Relaxed structures from a DFT study of interstitial H in amorphous In-Sn oxide (In:Sn = 9:1)

They can include metastable forms and reference structures, such as a clean host or a free molecule. Learned potentials proposed many of the starting structures, and made any amorphous part.

A periodic cell (HIn54O93Sn6, charge +1), relaxed in r2SCAN:
154
Lattice="12.6639 0 0 0 12.6639 0 0 0 12.6639" pbc="T T T"
O 0.519 4.38 0.029
O 11.121 6.188 0.084
In 10.842 4.133 0.2
O 11.608 2.123 0.436
O 3.369 2.802 0.63
O 8.711 3.634 0.604
In 1.259 2.398 0.702
O 11.204 11.557 0.714
In 4.195 4.862 0.751
In 7.637 5.478 0.891
O 1.646 0.323 0.98
In 10.227 0.676 1.125
O 6.095 2.026 1.162
In 10.583 7.784 1.355
O 7.545 9.177 1.378
O 5.718 6.183 1.498
In 5.637 8.265 1.461
O 1.607 10.301 1.6
O 2.361 5.958 1.779
In 1.86 8.185 1.75
In 7.325 11.394 1.783
In 0.29 5.408 1.932
In 0.215 11.854 1.943
O 8.38 0.597 2.014
O 3.839 8.944 2.094
O 11.089 4.383 2.331
O 8.947 6.698 2.276
O 12.486 7.422 2.264
In 3.431 11.107 2.264
In 4.385 2.004 2.373
O 5.409 11.784 2.408
Sn 7.531 2.375 2.516
O 1.045 3.406 2.638
O 4.475 4.131 2.765
O 7.521 4.405 2.842
O 10.369 9.137 2.937
O 11.405 0.702 2.963
O 3.342 0.488 3.279
In 8.319 8.575 3.371
In 11.902 2.664 3.537
In 2.656 4.719 3.609
In 9.609 5.196 3.633
In 5.832 5.651 3.635
O 6.277 7.792 3.597
O 7.815 10.623 3.663
O 6.072 1.76 3.828
O 0.834 11.825 3.935
O 8.913 2.405 4.088
O 1.417 8.551 4.091
In 11.916 8.494 4.152
H 9.147 1.476 4.256
O 3.725 6.715 4.338
O 3.936 10.569 4.386
O 1.022 5.721 4.523
In 5.273 12.31 4.495
In 4.697 8.631 4.744
O 10.949 3.908 4.946
In 2.262 1.139 4.952
O 2.945 3.209 5.007
O 10.819 6.839 4.961
O 0.22 1.725 5.182
In 1.857 10.433 5.194
In 11.919 12.302 5.2
O 5.555 4.739 5.44
O 8.479 5.388 5.365
Sn 2.107 7.17 5.502
O 8.636 8.584 5.472
O 12.297 10.02 5.638
In 8.465 10.768 5.601
In 5.685 2.675 5.691
O 4.331 1.066 5.818
In 12.078 5.434 5.925
O 6.796 12.069 5.917
O 9.911 12.282 5.88
In 9.219 3.496 6.279
O 2.883 8.882 6.281
O 2.076 12.179 6.318
Sn 9.25 6.904 6.507
O 5.419 7.911 6.583
O 7.379 2.751 6.885
In 2.894 3.932 6.937
O 0.487 7.275 6.884
O 3.048 6.028 7.018
In 12.608 2.351 7.224
O 0.695 4.416 7.21
In 5.495 5.893 7.181
O 12.255 0.219 7.287
O 10.382 5.155 7.313
O 10.409 2.185 7.445
O 2.173 2.127 7.649
In 12.129 9.121 7.575
O 7.736 10.237 7.612
O 4.559 11.132 7.596
In 3.48 0.312 7.719
O 7.587 6.652 7.742
O 10.301 8.081 7.77
Sn 10.252 0.165 7.899
Sn 6.462 11.908 7.906
O 4.854 3.985 7.968
O 10.83 10.81 8.108
O 5.462 0.931 8.238
In 6.564 8.567 8.168
In 3.3 9.546 8.227
In 1.466 6.192 8.503
O 1.211 10.018 8.471
O 8.38 0.148 8.699
In 6.447 2.602 8.786
In 9.366 9.611 8.916
In 0.413 11.902 8.976
In 11.107 4.569 9.229
O 12.492 2.893 9.302
O 4.98 9.144 9.371
O 2.239 0.158 9.47
O 5.522 6.315 9.486
O 2.491 7.794 9.557
O 11.248 0.105 9.777
In 2.011 2.489 9.76
O 7.576 4.027 9.773
O 2.353 4.668 9.763
In 7.74 6.156 9.934
O 7.901 8.425 9.866
O 6.478 11.412 9.864
O 9.794 6.015 9.959
O 12.599 6.04 9.986
O 11.817 9 10.093
O 4.08 2.527 10.218
In 4.494 4.594 10.218
In 4.373 7.702 10.72
In 1.287 9.206 10.723
O 9.219 10.752 10.702
O 6.866 1.496 10.777
Sn 8.002 12.393 10.797
In 11.634 1.73 10.944
O 10.363 3.44 10.904
In 11.033 7.271 10.938
O 3.066 10.314 11.076
O 0.456 11.169 11.095
In 5.094 10.828 11.296
O 1.09 1.617 11.393
In 8.327 2.886 11.363
In 1.459 5.842 11.537
In 11.128 10.635 11.513
In 2.216 12.312 11.659
O 9.35 0.929 11.768
O 3.582 6.045 11.753
In 7.911 8.988 11.932
In 5.054 1.913 11.963
O 5.627 4.103 11.993
O 7.745 6.766 11.985
O 5.569 8.848 12.064
O 4.27 12.602 12.123
O 1.204 7.806 12.313
O 10.108 8.795 12.265
O 7.156 11.293 12.351

A periodic cell (HIn54O93Sn6, charge +1), relaxed in HSE06:
154
Lattice="12.6639 0 0 0 12.6639 0 0 0 12.6639" pbc="T T T"
O 0.531 4.408 0.024
O 11.114 6.192 0.076
In 10.841 4.142 0.183
O 11.603 2.141 0.387
O 8.725 3.697 0.524
O 3.359 2.806 0.645
In 1.252 2.419 0.685
O 11.213 11.561 0.726
In 4.187 4.859 0.752
O 1.608 0.352 0.944
In 7.655 5.484 0.88
In 10.24 0.688 1.104
O 6.073 2.026 1.187
In 10.587 7.762 1.364
In 5.63 8.24 1.447
O 7.516 9.164 1.376
O 5.735 6.165 1.489
O 1.639 10.319 1.625
In 1.858 8.191 1.748
O 2.36 5.965 1.791
In 7.325 11.394 1.787
In 0.294 5.407 1.92
In 0.231 11.87 1.938
O 8.383 0.616 1.992
O 3.842 8.918 2.075
O 11.093 4.391 2.318
O 8.945 6.682 2.281
O 12.498 7.415 2.258
In 3.464 11.058 2.299
In 4.359 2.016 2.378
O 5.418 11.763 2.445
Sn 7.498 2.344 2.551
O 1.04 3.424 2.627
O 4.46 4.144 2.765
O 7.535 4.372 2.819
O 11.417 0.753 2.913
O 10.372 9.088 2.944
O 3.337 0.487 3.288
In 8.315 8.569 3.362
In 11.926 2.671 3.538
In 2.653 4.752 3.613
In 9.612 5.176 3.625
In 5.849 5.631 3.614
O 6.268 7.772 3.591
O 7.883 10.623 3.637
O 6.043 1.763 3.847
O 0.773 11.775 3.934
O 8.865 2.39 4.123
O 1.407 8.549 4.111
In 11.92 8.487 4.16
H 9.141 1.475 4.273
O 3.704 6.72 4.365
O 3.945 10.536 4.398
O 1.027 5.732 4.549
In 5.238 12.32 4.516
In 4.699 8.597 4.759
O 10.95 3.906 4.93
In 2.273 1.165 4.96
O 2.923 3.231 4.998
O 10.835 6.847 4.99
O 0.226 1.71 5.179
In 1.854 10.426 5.192
In 11.931 12.277 5.238
O 5.587 4.743 5.423
O 8.516 5.384 5.366
Sn 2.095 7.179 5.526
O 8.625 8.574 5.461
In 8.445 10.755 5.595
In 5.7 2.687 5.709
O 12.301 9.996 5.658
O 4.334 1.094 5.827
In 12.078 5.425 5.924
O 6.759 12.017 5.92
O 9.925 12.223 5.904
In 9.226 3.497 6.285
O 2.877 8.887 6.3
O 2.106 12.185 6.277
Sn 9.26 6.911 6.503
O 5.436 7.886 6.58
O 7.381 2.774 6.904
In 2.878 3.943 6.922
O 0.491 7.274 6.912
O 3.034 6.027 7.025
In 12.608 2.339 7.219
O 0.691 4.407 7.198
In 5.506 5.88 7.171
O 12.264 0.206 7.29
O 10.393 5.149 7.316
O 10.414 2.153 7.398
O 2.18 2.137 7.639
In 12.126 9.118 7.581
O 7.721 10.226 7.613
O 4.539 11.147 7.642
In 3.474 0.318 7.721
O 7.599 6.65 7.74
O 10.286 8.107 7.766
Sn 10.258 0.155 7.903
O 4.848 3.984 7.935
Sn 6.452 11.895 7.917
O 5.475 0.926 8.224
In 6.568 8.55 8.166
In 3.283 9.557 8.245
O 10.857 10.808 8.161
In 1.475 6.199 8.513
O 1.197 10.018 8.485
O 8.391 0.105 8.699
In 6.426 2.605 8.793
In 9.352 9.634 8.918
In 0.389 11.892 8.999
In 11.129 4.595 9.227
O 12.502 2.915 9.274
O 4.974 9.113 9.342
O 2.21 0.171 9.451
O 5.526 6.294 9.485
O 2.487 7.8 9.58
In 2.026 2.505 9.738
O 11.254 0.16 9.754
O 7.55 4.025 9.784
O 2.358 4.678 9.767
In 7.748 6.15 9.927
O 7.903 8.433 9.866
O 6.476 11.413 9.874
O 9.8 6.023 9.956
O 12.61 6.048 9.991
O 4.093 2.533 10.202
In 4.487 4.597 10.223
O 11.834 8.991 10.156
In 4.384 7.69 10.704
In 1.295 9.221 10.741
O 9.237 10.76 10.71
O 6.877 1.495 10.776
Sn 8.003 12.385 10.803
In 11.666 1.763 10.916
O 10.381 3.447 10.874
In 11.025 7.27 10.944
O 3.062 10.356 11.038
O 0.442 11.18 11.105
In 8.358 2.874 11.329
In 5.085 10.839 11.297
O 1.11 1.659 11.371
In 1.469 5.867 11.537
In 11.125 10.601 11.553
In 2.213 12.338 11.64
O 9.335 0.926 11.768
O 3.584 6.052 11.758
In 7.899 8.97 11.936
In 5.059 1.923 11.962
O 5.577 4.088 11.993
O 7.718 6.765 11.971
O 5.544 8.855 12.055
O 4.267 12.622 12.095
O 1.235 7.821 12.323
O 10.086 8.78 12.289
O 7.162 11.29 12.359

A periodic cell (HIn54O93Sn6, charge -1), relaxed in r2SCAN:
154
Lattice="12.6639 0 0 0 12.6639 0 0 0 12.6639" pbc="T T T"
O 0.557 4.368 0.012
O 11.234 6.221 0.136
In 10.823 4.155 0.186
O 11.633 2.115 0.437
O 8.718 3.782 0.377
O 11.225 11.634 0.648
In 1.264 2.387 0.731
O 3.392 2.769 0.651
In 7.247 5.225 0.71
In 3.997 4.882 0.825
O 1.653 0.299 0.999
In 10.208 0.728 1.23
O 6.124 2.011 1.194
In 10.426 7.731 1.422
O 7.557 9.102 1.491
O 5.546 6.146 1.582
In 5.623 8.213 1.559
O 1.535 10.281 1.641
In 1.799 8.186 1.744
In 0.183 5.515 1.847
O 2.258 5.942 1.823
In 7.307 11.212 1.848
O 8.333 0.321 1.976
O 3.769 8.909 1.963
In 0.202 11.855 1.955
O 11.115 4.52 2.301
O 12.427 7.549 2.273
In 3.385 11.023 2.278
O 5.362 11.65 2.325
O 8.893 6.636 2.427
In 4.441 1.977 2.453
Sn 7.627 2.177 2.5
O 0.916 3.314 2.623
O 9.528 2.579 2.783
O 4.288 4.063 2.813
O 7.302 4.262 2.791
O 11.476 0.53 3.003
O 10.252 9.144 3.009
O 3.381 0.407 3.235
In 11.687 2.629 3.459
In 9.315 4.863 3.492
In 8.254 8.432 3.521
In 2.412 4.586 3.6
In 5.657 5.486 3.696
O 6.217 7.654 3.662
O 6.214 1.521 3.794
O 7.472 10.495 3.867
O 0.94 11.839 3.97
O 1.416 8.537 4.154
In 11.878 8.528 4.166
O 3.692 6.598 4.363
O 3.987 10.415 4.412
In 5.306 12.125 4.444
O 0.882 5.73 4.49
In 2.172 1.05 4.826
O 10.764 3.911 4.892
O 2.615 3.11 4.99
In 4.753 8.445 4.957
H 8.317 2.362 5.141
O 10.833 6.94 5.099
O 0.095 1.715 5.171
In 1.896 10.386 5.239
In 11.907 12.3 5.169
O 5.417 4.229 5.427
O 8.263 5.499 5.38
Sn 2.052 7.101 5.511
O 8.652 8.616 5.581
O 12.313 10.056 5.648
O 4.381 1.034 5.675
In 8.44 10.784 5.656
In 6.293 2.034 5.847
In 11.974 5.393 5.869
O 9.925 12.244 5.935
O 6.866 12.315 5.978
O 2.99 8.785 6.329
O 2.102 12.184 6.318
In 9.269 3.403 6.4
Sn 9.312 6.918 6.531
O 5.615 7.44 6.577
In 3.556 3.871 6.661
In 6.438 5.352 6.883
O 2.774 5.788 6.886
O 0.496 7.328 6.921
In 0.094 2.333 7.224
O 12.308 0.191 7.309
O 7.321 3.248 7.253
O 10.221 5.139 7.295
O 0.194 4.478 7.473
In 3.539 0.4 7.595
O 10.482 2.163 7.595
O 2.407 2.325 7.624
In 12.115 9.127 7.602
O 7.548 10.141 7.605
O 4.565 11.189 7.567
O 7.794 6.584 7.918
O 10.312 8.072 7.875
Sn 10.316 0.13 7.951
O 5.611 1.066 7.994
Sn 6.465 11.874 7.954
O 10.77 10.772 8.117
O 5.003 4.311 8.171
In 6.429 8.26 8.293
In 3.291 9.587 8.256
In 1.481 6.096 8.47
O 1.231 10.056 8.452
O 8.419 0.07 8.719
In 9.246 9.617 8.879
In 6.251 2.697 9.046
In 0.54 11.962 8.989
In 11.261 4.556 9.128
O 0.028 2.717 9.321
O 2.38 0.214 9.422
O 4.97 9.233 9.384
O 2.505 7.807 9.557
In 2.169 2.543 9.74
O 11.322 0.031 9.843
O 5.686 6.564 9.831
O 2.406 4.701 9.87
O 7.891 8.429 9.931
O 6.404 11.561 9.918
O 7.491 4.104 9.979
O 12.642 6.072 9.984
O 9.906 5.933 10.057
In 7.857 6.182 10.126
O 4.299 2.671 10.22
O 11.874 9.034 10.157
In 4.557 4.841 10.276
In 1.306 9.208 10.742
O 9.224 10.748 10.685
O 6.904 1.51 10.833
O 10.544 3.398 10.822
In 4.316 7.868 10.845
Sn 8.023 12.38 10.841
In 11.793 1.691 10.969
In 11.084 7.292 10.979
O 0.552 11.202 11.082
In 8.528 2.833 11.228
O 3.128 10.26 11.186
O 1.269 1.631 11.411
In 5.145 10.865 11.414
In 1.455 5.85 11.525
In 11.154 10.695 11.467
In 2.271 12.336 11.691
O 9.381 0.911 11.786
O 3.556 6.14 11.831
In 5.098 1.985 12.037
In 7.924 8.972 12.005
O 4.305 0.009 12.096
O 5.599 4.234 12.168
O 7.822 6.784 12.163
O 5.607 8.89 12.167
O 1.195 7.809 12.322
O 10.107 8.799 12.307
O 7.187 11.209 12.363

A periodic cell (HIn54O93Sn6, charge -1), relaxed in HSE06:
154
Lattice="12.6639 0 0 0 12.6639 0 0 0 12.6639" pbc="T T T"
O 11.221 6.193 0.144
In 10.771 4.137 0.195
O 11.598 2.115 0.404
O 8.672 3.709 0.397
In 1.252 2.398 0.714
O 3.378 2.768 0.658
In 7.173 5.166 0.664
O 11.255 11.574 0.67
In 3.958 4.879 0.824
O 1.615 0.324 0.96
In 10.234 0.662 1.165
O 6.092 2.008 1.182
In 10.451 7.716 1.442
In 5.626 8.201 1.55
O 7.534 9.098 1.467
O 5.508 6.147 1.558
In 1.805 8.185 1.747
O 1.576 10.296 1.7
In 0.164 5.502 1.794
O 2.236 5.929 1.831
In 7.329 11.233 1.84
O 8.347 0.377 1.906
O 3.777 8.891 1.95
In 0.231 11.869 1.966
O 11.105 4.5 2.284
O 12.454 7.523 2.271
In 3.439 10.977 2.32
Sn 7.614 2.212 2.446
O 5.396 11.639 2.387
In 4.431 1.999 2.452
O 8.949 6.65 2.48
O 0.885 3.308 2.609
O 7.244 4.298 2.742
O 4.243 4.075 2.816
O 11.463 0.57 2.95
O 9.437 2.671 2.956
O 10.301 9.123 3.01
O 3.388 0.421 3.248
In 11.651 2.637 3.461
In 9.283 4.845 3.496
In 8.281 8.434 3.508
In 2.358 4.567 3.589
O 6.218 7.665 3.649
In 5.613 5.506 3.667
O 6.224 1.562 3.772
O 7.653 10.492 3.791
O 0.905 11.856 3.985
O 1.418 8.542 4.174
In 11.903 8.523 4.169
O 3.7 6.638 4.378
O 4.001 10.418 4.427
O 0.909 5.739 4.533
In 5.261 12.189 4.471
In 2.151 1.068 4.819
O 10.784 3.929 4.911
O 2.614 3.111 4.984
In 4.764 8.44 4.968
O 0.08 1.715 5.168
H 8.29 2.31 5.234
O 10.879 6.98 5.166
In 1.897 10.395 5.236
In 11.904 12.303 5.192
O 5.42 4.268 5.416
O 8.306 5.482 5.399
Sn 2.068 7.113 5.528
O 8.636 8.594 5.579
O 12.331 10.059 5.65
O 4.423 1.099 5.694
In 8.434 10.759 5.652
In 6.303 2.131 5.807
In 11.982 5.397 5.871
O 6.83 12.204 5.959
O 9.942 12.187 5.963
O 2.999 8.804 6.335
O 2.159 12.203 6.274
In 9.275 3.429 6.413
Sn 9.325 6.923 6.54
O 5.639 7.452 6.58
In 3.544 3.882 6.652
In 6.43 5.37 6.887
O 2.781 5.795 6.894
O 0.532 7.35 6.948
In 0.064 2.34 7.221
O 12.322 0.192 7.304
O 7.316 3.301 7.261
O 10.234 5.148 7.317
O 0.199 4.485 7.464
In 3.549 0.425 7.596
O 10.476 2.137 7.563
O 2.405 2.337 7.615
In 12.122 9.132 7.578
O 7.565 10.131 7.627
O 4.546 11.214 7.624
O 7.8 6.585 7.916
O 10.312 8.103 7.872
Sn 6.463 11.864 7.949
Sn 10.328 0.118 7.957
O 5.645 1.055 7.995
O 4.996 4.3 8.155
O 10.819 10.771 8.177
In 6.458 8.267 8.289
In 3.282 9.597 8.268
In 1.485 6.102 8.469
O 1.223 10.058 8.457
O 8.436 0.029 8.717
In 9.258 9.628 8.895
In 6.252 2.698 9.034
In 0.519 11.951 8.999
In 11.272 4.581 9.137
O 0.013 2.763 9.308
O 2.346 0.237 9.399
O 4.965 9.188 9.353
O 2.503 7.807 9.581
In 2.158 2.555 9.718
O 11.337 0.09 9.817
O 5.693 6.526 9.83
O 2.406 4.704 9.857
O 7.905 8.42 9.944
O 6.415 11.528 9.91
O 7.481 4.083 10.01
O 12.649 6.075 9.988
O 9.908 5.946 10.056
In 7.861 6.161 10.116
O 4.296 2.667 10.21
O 11.894 9.01 10.237
In 4.547 4.823 10.264
O 9.253 10.745 10.698
O 6.901 1.486 10.821
O 10.52 3.412 10.826
In 4.338 7.834 10.818
In 1.321 9.213 10.757
Sn 8.02 12.352 10.831
In 11.801 1.73 10.942
In 11.082 7.275 11.001
O 3.121 10.308 11.134
O 0.54 11.204 11.082
In 8.522 2.792 11.225
O 1.264 1.66 11.389
In 5.138 10.864 11.4
In 1.465 5.861 11.51
In 11.161 10.637 11.502
In 2.261 12.356 11.666
O 9.371 0.879 11.762
O 3.554 6.123 11.816
In 5.081 1.972 12.022
In 7.907 8.921 12.014
O 4.295 0.006 12.076
O 5.581 8.884 12.149
O 5.555 4.214 12.169
O 7.792 6.728 12.159
O 1.228 7.811 12.333
O 10.081 8.756 12.329
O 7.181 11.204 12.36
O 0.574 4.373 12.654

A periodic cell (In54O93Sn6), relaxed in r2SCAN:
153
Lattice="12.6639 0 0 0 12.6639 0 0 0 12.6639" pbc="T T T"
O 0.474 4.376 -0.001
In 10.761 4.156 0.17
O 11.166 6.217 0.187
O 11.568 2.12 0.4
O 8.633 3.608 0.545
O 3.335 2.81 0.617
O 11.199 11.551 0.636
In 1.201 2.413 0.728
In 7.169 5.239 0.691
In 3.943 4.915 0.796
O 1.576 0.33 0.978
In 10.207 0.642 1.087
O 6.071 2.043 1.178
In 10.417 7.8 1.435
O 5.454 6.228 1.523
In 5.602 8.294 1.538
O 7.544 9.189 1.456
In 1.753 8.194 1.744
O 1.484 10.298 1.65
O 2.17 5.949 1.791
In 7.313 11.341 1.813
O 8.351 0.504 1.935
In 0.073 5.49 1.859
O 3.725 8.954 1.896
In 0.153 11.874 1.957
In 3.353 11.052 2.235
O 10.971 4.417 2.3
O 12.384 7.528 2.306
O 5.347 11.679 2.296
In 4.399 2.01 2.424
Sn 7.598 2.339 2.45
O 8.902 6.727 2.469
O 0.814 3.364 2.617
O 7.186 4.42 2.719
O 4.216 4.101 2.783
O 11.376 0.626 2.917
O 10.258 9.237 3.005
O 3.327 0.437 3.177
In 11.576 2.653 3.528
In 9.251 4.96 3.538
In 8.239 8.533 3.487
O 9.139 2.769 3.629
In 2.334 4.586 3.57
In 5.542 5.574 3.632
O 6.2 7.735 3.623
O 6.205 1.6 3.782
O 7.5 10.6 3.814
O 0.861 11.878 3.958
O 1.392 8.578 4.15
In 11.858 8.584 4.17
O 3.688 6.679 4.333
O 3.956 10.455 4.377
In 5.298 12.143 4.394
O 0.897 5.779 4.515
In 2.124 1.069 4.784
In 4.746 8.511 4.939
O 2.59 3.13 4.977
O 10.877 4.019 4.993
O 10.812 7.008 5.112
O 0.054 1.72 5.162
In 1.874 10.421 5.218
In 11.891 12.307 5.227
O 5.357 4.282 5.385
O 8.292 5.488 5.434
Sn 2.064 7.151 5.506
O 4.283 0.999 5.622
O 8.601 8.663 5.564
In 8.411 10.835 5.647
O 12.296 10.093 5.671
In 6.077 2.087 5.805
In 12.015 5.528 5.937
O 6.812 12.323 5.949
O 9.893 12.291 5.937
O 2.986 8.834 6.318
O 2.022 12.215 6.298
In 9.346 3.566 6.395
Sn 9.304 6.994 6.538
O 5.616 7.476 6.537
In 3.497 3.931 6.659
In 6.412 5.414 6.801
O 2.8 5.862 6.905
O 0.494 7.371 6.928
O 7.409 3.13 7.001
In 0.057 2.398 7.2
O 12.27 0.253 7.329
O 10.253 5.258 7.349
O 10.444 2.208 7.546
O 0.226 4.53 7.499
In 3.464 0.424 7.576
O 2.373 2.369 7.612
In 12.095 9.169 7.627
O 7.507 10.176 7.594
O 4.506 11.233 7.567
O 5.563 1.119 7.922
O 7.769 6.6 7.894
O 10.283 8.136 7.88
Sn 6.407 11.906 7.921
Sn 10.274 0.179 7.95
O 5.072 4.293 8.105
O 10.737 10.821 8.124
In 6.408 8.283 8.274
In 3.258 9.618 8.26
In 1.482 6.146 8.488
O 1.206 10.095 8.454
O 8.371 0.105 8.7
In 9.2 9.662 8.868
In 6.295 2.7 8.974
In 0.499 11.993 8.985
In 11.261 4.606 9.162
O 12.633 2.775 9.312
O 2.334 0.261 9.41
O 4.948 9.243 9.36
O 2.487 7.845 9.558
In 2.137 2.575 9.73
O 11.275 0.063 9.841
O 5.673 6.56 9.81
O 7.546 4.084 9.892
O 2.396 4.723 9.856
O 7.865 8.435 9.918
O 6.342 11.601 9.888
O 12.635 6.106 10.009
O 9.898 5.967 10.089
In 7.849 6.19 10.093
O 11.86 9.047 10.14
O 4.29 2.695 10.172
In 4.544 4.844 10.236
O 9.169 10.754 10.688
O 6.86 1.535 10.802
O 10.463 3.429 10.838
In 4.315 7.88 10.826
In 1.288 9.235 10.752
Sn 7.972 12.399 10.8
In 11.755 1.735 10.939
In 11.087 7.313 11.017
O 0.519 11.231 11.065
O 3.1 10.3 11.171
In 8.462 2.835 11.274
O 1.226 1.672 11.394
In 11.126 10.701 11.414
In 5.11 10.905 11.412
In 1.43 5.863 11.553
O 9.347 0.906 11.729
In 2.226 12.375 11.678
O 3.525 6.163 11.8
In 5.05 2.012 12.007
In 7.907 8.978 11.989
O 4.255 0.043 12.1
O 5.584 4.253 12.137
O 7.82 6.753 12.149
O 5.611 8.925 12.13
O 1.119 7.829 12.322
O 10.087 8.808 12.293
O 7.141 11.297 12.352

A periodic cell (HIn54O93Sn6, charge +1), relaxed in r2SCAN:
154
Lattice="12.6639 0 0 0 12.6639 0 0 0 12.6639" pbc="T T T"
O 11.261 6.212 0.093
O 0.514 4.356 0.182
In 10.861 4.168 0.262
O 11.602 2.116 0.492
O 8.741 3.658 0.541
O 3.369 2.744 0.639
In 7.198 5.203 0.561
In 3.996 4.838 0.74
O 11.152 11.542 0.709
In 1.25 2.38 0.786
O 1.543 0.3 1.005
In 10.176 0.681 1.022
O 6.163 2.027 1.18
O 7.559 9.209 1.329
O 5.491 6.226 1.395
In 10.603 7.769 1.389
In 5.661 8.284 1.444
O 1.776 10.281 1.481
O 2.322 5.961 1.776
In 7.334 11.394 1.795
In 0.223 11.614 1.824
In 1.931 8.187 1.86
O 8.416 0.568 2.084
In 0.274 5.422 2.146
O 8.966 6.765 2.292
O 12.514 7.467 2.31
O 3.922 8.965 2.259
In 3.492 11.174 2.28
In 4.445 1.979 2.375
O 11.094 4.419 2.448
O 5.439 11.903 2.431
Sn 7.583 2.37 2.593
O 7.267 4.458 2.603
O 4.393 4.107 2.745
O 1.033 3.372 2.756
O 10.409 9.202 2.934
O 11.075 0.779 3.059
O 3.293 0.537 3.282
In 9.252 5.017 3.384
In 8.357 8.555 3.371
H 10.228 0.703 3.536
In 5.721 5.701 3.523
O 6.303 7.789 3.529
In 11.831 2.693 3.635
In 2.661 4.688 3.706
O 7.779 10.591 3.675
O 9.109 2.87 3.829
O 0.6 11.53 3.822
O 6.103 1.795 3.882
O 1.466 8.547 4.101
In 11.937 8.577 4.184
O 3.718 6.705 4.304
O 3.98 10.631 4.4
O 1.028 5.743 4.524
In 5.342 12.342 4.528
In 4.714 8.652 4.652
In 2.336 1.247 5.015
O 0.26 1.544 5.101
O 10.944 6.976 5.119
O 3.095 3.277 5.155
In 1.923 10.411 5.151
O 5.715 4.812 5.348
O 8.65 5.378 5.319
O 11.278 3.636 5.373
In 12.104 12.153 5.432
Sn 2.149 7.176 5.547
O 8.664 8.599 5.481
In 8.499 10.774 5.596
In 5.594 2.775 5.724
O 4.357 1.033 5.839
O 12.388 9.966 5.78
O 6.834 12.062 5.945
O 10.008 12.207 5.946
In 12.092 5.489 5.977
In 9.265 3.462 6.196
O 1.988 12.17 6.234
O 2.935 8.896 6.283
Sn 9.32 6.914 6.487
O 5.484 7.913 6.471
O 7.421 2.687 6.775
O 3.127 6.057 7.008
O 0.576 7.28 6.975
In 12.501 2.437 7.088
In 2.878 3.945 7.136
In 5.494 5.897 7.096
O 0.703 4.455 7.243
O 12.255 0.295 7.405
O 10.386 5.188 7.354
O 2.132 2.044 7.554
O 10.325 2.184 7.573
O 7.736 10.242 7.614
O 4.528 11.129 7.597
In 3.447 0.282 7.702
O 7.611 6.635 7.697
In 12.161 9.07 7.686
O 4.992 3.884 7.825
O 10.299 8.087 7.843
Sn 6.434 11.889 7.914
Sn 10.246 0.174 7.963
In 6.583 8.542 8.094
O 10.882 10.822 8.222
O 5.446 0.91 8.287
In 3.3 9.539 8.261
O 1.233 10.04 8.532
In 1.526 6.195 8.574
O 8.356 0.138 8.735
In 6.592 2.532 8.695
In 9.337 9.633 8.909
In 0.391 11.899 9.043
In 11.15 4.538 9.22
O 12.52 2.858 9.258
O 2.547 4.496 9.322
O 5.002 9.038 9.317
O 2.227 0.175 9.486
O 5.525 6.222 9.457
O 2.504 7.805 9.602
In 2.006 2.422 9.703
O 7.589 3.994 9.775
In 7.776 6.133 9.847
O 7.903 8.391 9.841
O 11.232 0.073 9.892
O 6.442 11.369 9.866
O 9.826 5.951 10.01
O 0.018 5.984 10.079
O 11.889 8.967 10.13
In 4.535 4.503 10.164
O 4.068 2.492 10.306
In 4.389 7.602 10.686
O 9.161 10.712 10.74
O 6.875 1.501 10.779
In 1.334 9.24 10.772
Sn 7.948 12.366 10.806
O 10.452 3.436 10.939
In 11.024 7.263 10.934
In 11.714 1.751 10.953
O 3.089 10.398 10.959
O 0.459 11.173 11.176
In 8.43 2.842 11.308
In 5.091 10.818 11.339
O 1.131 1.661 11.43
In 11.104 10.639 11.473
O 3.428 5.88 11.616
O 9.325 0.896 11.743
In 2.225 12.345 11.684
In 1.298 5.954 11.795
O 7.669 6.694 11.918
In 7.923 8.888 11.916
In 5.095 1.868 11.999
O 5.512 8.806 12.044
O 5.632 4.151 12.07
O 4.256 12.578 12.237
O 10.115 8.758 12.263
O 1.3 7.922 12.415
O 7.072 11.359 12.373
